Relaxed structures from a DFT study of the reaction Ni(iPr-amd)2* → Ni(CH3CH(CH2)NC(CH3)NCH(CH3)CH3)(iPr-amd)* + H* on Al/Ni-terminated NiAl(110) precovered with 8.5 H per nm²

They can include metastable forms and reference structures, such as a clean host or a free molecule. Learned potentials proposed many of the starting structures, and made any amorphous part.

A slab (Al56H14Ni56), relaxed in rev-vdW-DF2 with the first 56 atoms held:
126
Lattice="14.112 0 0 -4.704 11.6418 0 0 0 22.5" pbc="T T F"
Ni 0 0 6
Ni 7.056 0 6
Al 4.704 0.832 6
Al 11.76 0.832 6
Ni 2.352 1.663 6
Ni 9.408 1.663 6
Al 0 2.495 6
Al 7.056 2.495 6
Ni 4.704 3.326 6
Ni 11.76 3.326 6
Al 2.352 4.158 6
Al 9.408 4.158 6
Ni 0 4.989 6
Ni 7.056 4.989 6
Al -2.352 5.821 6
Al 4.704 5.821 6
Ni 2.352 6.652 6
Ni 9.408 6.652 6
Al 0 7.484 6
Al 7.056 7.484 6
Ni -2.352 8.316 6
Ni 4.704 8.316 6
Al 2.352 9.147 6
Al 9.408 9.147 6
Ni 0 9.979 6
Ni 7.056 9.979 6
Al -2.352 10.81 6
Al 4.704 10.81 6
Ni 3.528 0 8.037
Ni 10.584 0 8.037
Al 1.176 0.832 8.037
Al 8.232 0.832 8.037
Ni 5.88 1.663 8.037
Ni 12.936 1.663 8.037
Al 3.528 2.495 8.037
Al 10.584 2.495 8.037
Ni 1.176 3.326 8.037
Ni 8.232 3.326 8.037
Al -1.176 4.158 8.037
Al 5.88 4.158 8.037
Ni 3.528 4.989 8.037
Ni 10.584 4.989 8.037
Al 1.176 5.821 8.037
Al 8.232 5.821 8.037
Ni -1.176 6.652 8.037
Ni 5.88 6.652 8.037
Al 3.528 7.484 8.037
Al 10.584 7.484 8.037
Ni 1.176 8.316 8.037
Ni 8.232 8.316 8.037
Al -1.176 9.147 8.037
Al 5.88 9.147 8.037
Ni -3.528 9.979 8.037
Ni 3.528 9.979 8.037
Al 1.176 10.81 8.037
Al 8.232 10.81 8.037
Ni 7.044 0.001 10.102
Ni 14.1 0.001 10.102
Al 4.7 0.834 10.051
Al 11.756 0.834 10.051
Ni 2.353 1.672 10.107
Ni 9.41 1.672 10.107
Al -0.004 2.497 10.052
Al 7.052 2.497 10.052
Ni 4.694 3.329 10.109
Ni 11.75 3.329 10.109
Al 2.349 4.163 10.05
Al 9.404 4.163 10.05
Ni 0.001 4.994 10.103
Ni 7.057 4.994 10.103
Al -2.352 5.824 10.052
Al 4.704 5.824 10.052
Ni 2.353 6.654 10.109
Ni 9.409 6.654 10.109
Al 0.002 7.487 10.052
Al 7.058 7.487 10.052
Ni -2.351 8.316 10.103
Ni 4.705 8.316 10.103
Al 2.35 9.15 10.053
Al 9.407 9.15 10.053
Ni 0 9.983 10.109
Ni 7.056 9.983 10.109
Al -2.357 10.815 10.053
Al 4.699 10.815 10.053
Ni 3.524 0.012 12.117
Ni 10.58 0.012 12.117
Al 1.162 0.834 12.111
Al 8.219 0.834 12.111
Ni 5.871 1.657 12.118
Ni 12.928 1.657 12.118
Al 3.518 2.498 12.116
Al 10.574 2.498 12.116
Ni 1.175 3.337 12.113
Ni 8.231 3.337 12.113
Al -1.173 4.165 12.108
Al 5.883 4.165 12.108
Ni 3.529 4.985 12.119
Ni 10.585 4.985 12.119
Al 1.177 5.826 12.117
Al 8.233 5.827 12.117
Ni -1.176 6.66 12.115
Ni 5.88 6.66 12.114
Al 3.527 7.485 12.117
Al 10.583 7.485 12.117
Ni 1.175 8.323 12.118
Ni 8.231 8.323 12.118
Al -1.177 9.154 12.115
Al 5.879 9.155 12.115
Ni -3.53 9.974 12.113
Ni 3.526 9.974 12.113
Al 1.174 10.818 12.125
Al 8.23 10.818 12.125
H 4.519 1.081 13.038
H 11.575 1.081 13.037
H -0.161 2.722 13.018
H 6.895 2.722 13.018
H 2.529 3.912 13.037
H 9.585 3.912 13.037
H 4.537 6.057 13.028
H 11.593 6.057 13.028
H 0.171 7.25 13.029
H 7.227 7.25 13.029
H 2.182 9.385 13.031
H 9.238 9.385 13.031
H -2.192 10.586 13.023
H 4.864 10.586 13.024

A slab (Al56H14Ni56), relaxed in rev-vdW-DF2 with the first 56 atoms held:
126
Lattice="14.112 0 0 -4.704 11.6418 0 0 0 22.5" pbc="T T F"
Ni 0 0 6
Ni 7.056 0 6
Al 4.704 0.832 6
Al 11.76 0.832 6
Ni 2.352 1.663 6
Ni 9.408 1.663 6
Al 0 2.495 6
Al 7.056 2.495 6
Ni 4.704 3.326 6
Ni 11.76 3.326 6
Al 2.352 4.158 6
Al 9.408 4.158 6
Ni 0 4.989 6
Ni 7.056 4.989 6
Al -2.352 5.821 6
Al 4.704 5.821 6
Ni 2.352 6.652 6
Ni 9.408 6.652 6
Al 0 7.484 6
Al 7.056 7.484 6
Ni -2.352 8.316 6
Ni 4.704 8.316 6
Al 2.352 9.147 6
Al 9.408 9.147 6
Ni 0 9.979 6
Ni 7.056 9.979 6
Al -2.352 10.81 6
Al 4.704 10.81 6
Ni 3.528 0 8.037
Ni 10.584 0 8.037
Al 1.176 0.832 8.037
Al 8.232 0.832 8.037
Ni 5.88 1.663 8.037
Ni 12.936 1.663 8.037
Al 3.528 2.495 8.037
Al 10.584 2.495 8.037
Ni 1.176 3.326 8.037
Ni 8.232 3.326 8.037
Al -1.176 4.158 8.037
Al 5.88 4.158 8.037
Ni 3.528 4.989 8.037
Ni 10.584 4.989 8.037
Al 1.176 5.821 8.037
Al 8.232 5.821 8.037
Ni -1.176 6.652 8.037
Ni 5.88 6.652 8.037
Al 3.528 7.484 8.037
Al 10.584 7.484 8.037
Ni 1.176 8.316 8.037
Ni 8.232 8.316 8.037
Al -1.176 9.147 8.037
Al 5.88 9.147 8.037
Ni -3.528 9.979 8.037
Ni 3.528 9.979 8.037
Al 1.176 10.81 8.037
Al 8.232 10.81 8.037
Al 4.723 0.805 10.051
Al 11.779 0.804 10.051
Ni 2.371 1.636 10.107
Ni 9.427 1.636 10.107
Al 0.019 2.468 10.051
Al 7.075 2.468 10.051
Ni 4.723 3.299 10.107
Ni 11.779 3.299 10.107
Al 2.371 4.131 10.051
Al 9.427 4.131 10.051
Ni 0.019 4.962 10.107
Ni 7.075 4.962 10.107
Al -2.333 5.794 10.051
Al 4.723 5.794 10.051
Ni 2.371 6.625 10.107
Ni 9.427 6.625 10.107
Al 0.019 7.457 10.051
Al 7.075 7.457 10.051
Ni -2.333 8.288 10.107
Ni 4.723 8.288 10.107
Al 2.371 9.12 10.051
Al 9.427 9.12 10.051
Ni 0.019 9.951 10.107
Ni 7.075 9.951 10.107
Al -2.333 10.783 10.051
Al 4.723 10.783 10.051
Ni -4.685 11.614 10.107
Ni 2.371 11.614 10.107
Al 1.203 0.793 12.119
Al 8.259 0.793 12.118
Ni 5.899 1.636 12.112
Ni 12.955 1.636 12.112
Al 3.555 2.457 12.119
Al 10.611 2.456 12.119
Ni 1.195 3.299 12.112
Ni 8.251 3.299 12.112
Al -1.149 4.12 12.119
Al 5.907 4.119 12.119
Ni 3.547 4.963 12.112
Ni 10.603 4.963 12.112
Al 1.203 5.783 12.119
Al 8.259 5.783 12.119
Ni -1.157 6.625 12.112
Ni 5.898 6.625 12.112
Al 3.555 7.446 12.119
Al 10.611 7.446 12.119
Ni 1.195 8.288 12.112
Ni 8.251 8.288 12.112
Al -1.149 9.109 12.118
Al 5.907 9.109 12.119
Ni -3.509 9.952 12.112
Ni 3.547 9.952 12.112
Al 1.203 10.772 12.119
Al 8.259 10.772 12.119
Ni -1.157 11.615 12.112
Ni 5.899 11.615 12.112
H 4.885 0.577 13.021
H 11.941 0.577 13.021
H 0.18 2.241 13.021
H 7.236 2.242 13.021
H 2.533 3.904 13.021
H 9.589 3.904 13.021
H -2.171 5.567 13.021
H 4.885 5.566 13.021
H 0.181 7.23 13.021
H 7.236 7.23 13.021
H 2.531 8.896 13.021
H 9.588 8.894 13.021
H -2.171 10.556 13.022
H 4.885 10.556 13.021

A slab (Al56H14Ni56), relaxed in rev-vdW-DF2 with the first 56 atoms held:
126
Lattice="14.112 0 0 -4.704 11.6418 0 0 0 22.5" pbc="T T F"
Ni 0 0 6
Ni 7.056 0 6
Al 4.704 0.832 6
Al 11.76 0.832 6
Ni 2.352 1.663 6
Ni 9.408 1.663 6
Al 0 2.495 6
Al 7.056 2.495 6
Ni 4.704 3.326 6
Ni 11.76 3.326 6
Al 2.352 4.158 6
Al 9.408 4.158 6
Ni 0 4.989 6
Ni 7.056 4.989 6
Al -2.352 5.821 6
Al 4.704 5.821 6
Ni 2.352 6.652 6
Ni 9.408 6.652 6
Al 0 7.484 6
Al 7.056 7.484 6
Ni -2.352 8.316 6
Ni 4.704 8.316 6
Al 2.352 9.147 6
Al 9.408 9.147 6
Ni 0 9.979 6
Ni 7.056 9.979 6
Al -2.352 10.81 6
Al 4.704 10.81 6
Ni 3.528 0 8.037
Ni 10.584 0 8.037
Al 1.176 0.832 8.037
Al 8.232 0.832 8.037
Ni 5.88 1.663 8.037
Ni 12.936 1.663 8.037
Al 3.528 2.495 8.037
Al 10.584 2.495 8.037
Ni 1.176 3.326 8.037
Ni 8.232 3.326 8.037
Al -1.176 4.158 8.037
Al 5.88 4.158 8.037
Ni 3.528 4.989 8.037
Ni 10.584 4.989 8.037
Al 1.176 5.821 8.037
Al 8.232 5.821 8.037
Ni -1.176 6.652 8.037
Ni 5.88 6.652 8.037
Al 3.528 7.484 8.037
Al 10.584 7.484 8.037
Ni 1.176 8.316 8.037
Ni 8.232 8.316 8.037
Al -1.176 9.147 8.037
Al 5.88 9.147 8.037
Ni -3.528 9.979 8.037
Ni 3.528 9.979 8.037
Al 1.176 10.81 8.037
Al 8.232 10.81 8.037
Al 4.714 0.82 10.053
Al 11.771 0.817 10.052
Ni 9.416 1.648 10.11
Ni 2.36 1.652 10.105
Al 0.009 2.482 10.053
Al 7.064 2.482 10.052
Ni 4.71 3.316 10.104
Ni 11.769 3.313 10.107
Al 2.357 4.149 10.052
Al 9.417 4.142 10.052
Ni 0.006 4.979 10.109
Ni 7.065 4.976 10.107
Al -2.345 5.809 10.052
Al 4.712 5.808 10.052
Ni 2.36 6.642 10.107
Ni 9.414 6.637 10.104
Al 0.009 7.472 10.051
Al 7.065 7.469 10.052
Ni -2.337 8.307 10.113
Ni 4.714 8.3 10.104
Al 2.361 9.138 10.053
Al 9.419 9.132 10.051
Ni 0.002 9.962 10.106
Ni 7.067 9.965 10.108
Al -2.344 10.801 10.051
Al 4.715 10.794 10.052
Ni -4.693 11.626 10.11
Ni 2.368 11.634 10.1
Al 1.19 0.812 12.119
Al 8.244 0.81 12.125
Ni 5.895 1.652 12.115
Ni 12.94 1.658 12.117
Al 3.54 2.475 12.115
Al 10.597 2.474 12.119
Ni 1.19 3.306 12.118
Ni 8.234 3.318 12.119
Al -1.164 4.141 12.118
Al 5.892 4.141 12.117
Ni 3.54 4.968 12.117
Ni 10.586 4.981 12.117
Al 1.187 5.803 12.118
Al 8.243 5.8 12.119
Ni -1.163 6.641 12.121
Ni 5.882 6.647 12.117
Al 3.54 7.466 12.117
Al 10.593 7.461 12.11
Ni 1.186 8.292 12.117
Ni 8.237 8.306 12.116
Al -1.158 9.132 12.118
Al 5.896 9.126 12.117
Ni -3.515 9.969 12.121
Ni 3.539 9.971 12.117
Al 1.196 10.796 12.109
Al 8.249 10.789 12.12
Ni -1.163 11.618 12.119
Ni 5.886 11.633 12.118
H 11.925 0.599 13.025
H 4.555 1.041 13.023
H 0.177 2.251 13.027
H 7.226 2.251 13.03
H 9.57 3.926 13.026
H 2.194 4.377 13.03
H -2.181 5.584 13.026
H 4.875 5.575 13.027
H 7.218 7.255 13.024
H -0.165 7.717 13.039
H 2.521 8.908 13.023
H 9.575 8.911 13.023
H -2.161 10.55 13.038
H 4.873 10.575 13.026

A slab (Al56H14Ni56), relaxed in rev-vdW-DF2 with the first 56 atoms held:
126
Lattice="14.112 0 0 -4.704 11.6418 0 0 0 22.5" pbc="T T F"
Ni 0 0 6
Ni 7.056 0 6
Al 4.704 0.832 6
Al 11.76 0.832 6
Ni 2.352 1.663 6
Ni 9.408 1.663 6
Al 0 2.495 6
Al 7.056 2.495 6
Ni 4.704 3.326 6
Ni 11.76 3.326 6
Al 2.352 4.158 6
Al 9.408 4.158 6
Ni 0 4.989 6
Ni 7.056 4.989 6
Al -2.352 5.821 6
Al 4.704 5.821 6
Ni 2.352 6.652 6
Ni 9.408 6.652 6
Al 0 7.484 6
Al 7.056 7.484 6
Ni -2.352 8.316 6
Ni 4.704 8.316 6
Al 2.352 9.147 6
Al 9.408 9.147 6
Ni 0 9.979 6
Ni 7.056 9.979 6
Al -2.352 10.81 6
Al 4.704 10.81 6
Ni 3.528 0 8.037
Ni 10.584 0 8.037
Al 1.176 0.832 8.037
Al 8.232 0.832 8.037
Ni 5.88 1.663 8.037
Ni 12.936 1.663 8.037
Al 3.528 2.495 8.037
Al 10.584 2.495 8.037
Ni 1.176 3.326 8.037
Ni 8.232 3.326 8.037
Al -1.176 4.158 8.037
Al 5.88 4.158 8.037
Ni 3.528 4.989 8.037
Ni 10.584 4.989 8.037
Al 1.176 5.821 8.037
Al 8.232 5.821 8.037
Ni -1.176 6.652 8.037
Ni 5.88 6.652 8.037
Al 3.528 7.484 8.037
Al 10.584 7.484 8.037
Ni 1.176 8.316 8.037
Ni 8.232 8.316 8.037
Al -1.176 9.147 8.037
Al 5.88 9.147 8.037
Ni -3.528 9.979 8.037
Ni 3.528 9.979 8.037
Al 1.176 10.81 8.037
Al 8.232 10.81 8.037
Al 4.689 0.854 10.05
Ni 7.035 0.028 10.111
Ni 14.09 0.023 10.103
Al 11.741 0.858 10.051
Ni 2.339 1.688 10.107
Ni 9.39 1.688 10.108
Al -0.016 2.518 10.051
Al 7.041 2.521 10.051
Ni 4.687 3.345 10.106
Ni 11.746 3.354 10.111
Al 2.335 4.184 10.052
Al 9.394 4.183 10.051
Ni -0.019 5.009 10.107
Ni 7.044 5.017 10.103
Al 4.688 5.844 10.052
Al 11.745 5.847 10.052
Ni 2.34 6.679 10.106
Ni 9.39 6.678 10.107
Al -0.016 7.506 10.053
Al 7.037 7.511 10.051
Ni -2.372 8.344 10.103
Ni 4.682 8.34 10.111
Al 2.331 9.173 10.052
Al 9.388 9.172 10.051
Ni -0.023 10.008 10.107
Ni 7.036 10.005 10.108
Al -2.373 10.836 10.051
Al 4.684 10.835 10.051
Ni 3.505 0.032 12.117
Ni 10.563 0.025 12.112
Al 1.144 0.861 12.107
Al 8.204 0.869 12.12
Ni 5.857 1.694 12.117
Ni 12.92 1.687 12.113
Al 3.505 2.529 12.108
Al 10.561 2.531 12.119
Ni 1.158 3.354 12.112
Ni 8.221 3.353 12.112
Al -1.194 4.195 12.127
Al 5.864 4.197 12.107
Ni 3.51 5.017 12.115
Ni 10.572 5.015 12.114
Al 1.152 5.856 12.12
Al 8.209 5.858 12.118
Ni -1.198 6.679 12.113
Ni 5.863 6.676 12.114
Al 3.499 7.514 12.127
Al 10.557 7.521 12.117
Ni 1.157 8.347 12.112
Ni 8.212 8.341 12.114
Al -1.203 9.185 12.117
Al 5.851 9.183 12.118
Ni -3.548 10.001 12.113
Ni 3.507 10.001 12.112
Al 8.203 10.846 12.118
Al 1.147 10.85 12.12
H 4.51 1.103 13.031
H 11.584 1.078 13.021
H -0.176 2.747 13.025
H 6.877 2.751 13.02
H 2.512 3.938 13.031
H 9.233 4.411 13.022
H 4.522 6.073 13.028
H 11.58 6.077 13.025
H -0.175 7.73 13.018
H 6.876 7.736 13.024
H 2.166 9.406 13.023
H 9.226 9.399 13.023
H -2.539 11.069 13.022
H 4.523 11.06 13.021
